Relaxed structures: monolayer WSi2N4 on Ni(100)

The learned potential PET-MAD placed the sheet on the contact. DFT then relaxed the sheet and the contact's outer planes.

The sheet on a slab of the contact (N20Ni30Si10W5), relaxed in r2SCAN+rVV10:
65
Lattice="0 5.0088 0 -7.2296 -2.5044 0 0 0 29.8975" pbc="T T F"
Ni -4.82 0 6.973
Ni -2.41 0 6.973
Ni 0 0 6.973
Ni -4.82 2.504 6.973
Ni -2.41 2.504 6.973
Ni 0 2.504 6.973
Ni -6.025 -1.252 8.638
Ni -3.615 -1.252 8.638
Ni -6.025 1.252 8.638
Ni -3.615 1.252 8.638
Ni -1.205 1.252 8.638
Ni -1.205 3.757 8.638
Ni -4.82 0 10.388
Ni -2.41 0 10.388
Ni 0 0 10.388
Ni -4.82 2.504 10.388
Ni -2.41 2.504 10.388
Ni 0 2.504 10.388
Ni -6.036 -1.211 12.109
Ni -3.604 -1.205 12.104
Ni -6.038 1.222 12.124
Ni -3.6 1.218 12.12
Ni -1.193 1.234 12.132
Ni -1.205 3.749 12.132
Ni -4.809 2.536 13.65
Ni -2.473 2.547 13.791
Ni -7.135 -2.462 13.854
Ni -4.825 -0.016 13.895
Ni -2.32 -0.01 13.915
Ni -0.092 2.496 13.92
N -4.856 -0.016 15.959
N -1.99 -0.022 15.966
N -6.324 2.467 15.961
N -3.397 2.465 15.97
N -0.499 2.483 15.967
Si -0.527 0.807 16.425
Si -4.858 3.306 16.395
Si -1.963 3.311 16.424
Si -6.299 0.811 16.453
Si -3.417 0.812 16.458
N -4.859 3.31 18.146
N -6.3 0.808 18.175
N -3.415 0.807 18.178
N -0.525 0.807 18.161
N -1.96 3.312 18.161
W -6.303 -0.865 19.415
W -3.413 -0.865 19.415
W -4.857 1.645 19.421
W -1.965 1.643 19.42
W -0.52 4.147 19.419
N -6.303 0.806 20.669
N -3.411 0.806 20.669
N -0.519 0.807 20.668
N -4.858 3.312 20.667
N -1.966 3.312 20.668
Si -6.303 0.806 22.403
Si -3.411 0.806 22.403
Si -0.519 0.807 22.403
Si -4.857 3.311 22.402
Si -1.965 3.311 22.403
N -4.857 -0.028 22.897
N -1.965 -0.028 22.897
N -6.303 2.477 22.896
N -3.411 2.477 22.896
N -0.519 2.477 22.896

The sheet on a slab of the contact (N20Ni36Si10W5), relaxed in r2SCAN+rVV10:
71
Lattice="0 5.0088 0 -7.2296 -2.5044 0 0 0 31.6166" pbc="T T F"
Ni -6.025 -1.252 6.984
Ni -3.615 -1.252 6.984
Ni -6.025 1.252 6.984
Ni -3.615 1.252 6.984
Ni -1.205 1.252 6.984
Ni -1.205 3.757 6.984
Ni -4.82 0 8.646
Ni -2.41 0 8.646
Ni 0 0 8.646
Ni -4.82 2.504 8.646
Ni -2.41 2.504 8.646
Ni 0 2.504 8.646
Ni -6.025 -1.252 10.392
Ni -3.615 -1.252 10.392
Ni -6.025 1.252 10.392
Ni -3.615 1.252 10.392
Ni -1.205 1.252 10.392
Ni -1.205 3.757 10.392
Ni -4.82 0 12.12
Ni -2.41 0 12.12
Ni 0 0 12.12
Ni -4.82 2.504 12.12
Ni -2.41 2.504 12.12
Ni 0 2.504 12.12
Ni -6.011 -1.286 13.845
Ni -1.219 1.22 13.847
Ni -6.014 1.297 13.831
Ni -1.217 3.798 13.834
Ni -3.618 1.243 13.861
Ni -3.608 3.743 13.861
Ni -7.226 0.032 15.378
Ni -4.895 0.035 15.549
Ni -2.498 -0.005 15.637
Ni -4.733 2.498 15.635
Ni -2.322 2.537 15.576
Ni -0.003 4.993 15.615
N -5.783 -0.044 17.669
N -2.888 -0.028 17.676
N -4.381 2.477 17.676
N -1.487 2.461 17.665
N -0.018 4.991 17.668
Si -4.351 0.801 18.131
Si -2.918 3.306 18.132
Si -0.019 3.301 18.092
Si -5.808 -1.697 18.164
Si -1.46 0.807 18.162
N -0.02 3.304 19.847
N -5.806 -1.701 19.884
N -4.351 0.802 19.867
N -1.462 0.804 19.882
N -2.917 3.307 19.868
W -4.356 -0.866 21.126
W -5.804 1.634 21.119
W -2.912 1.638 21.126
W -0.019 1.64 21.126
W -1.464 4.139 21.119
N -5.803 -1.703 22.375
N -4.358 0.803 22.374
N -1.465 0.801 22.374
N -2.91 3.307 22.374
N -0.019 3.307 22.371
Si -5.803 -1.703 24.108
Si -4.357 0.802 24.108
Si -1.465 0.801 24.108
Si -2.911 3.306 24.108
Si -0.019 3.306 24.107
N -5.803 -0.033 24.601
N -2.911 -0.033 24.602
N -4.357 2.472 24.602
N -1.465 2.472 24.601
N -0.019 4.975 24.602
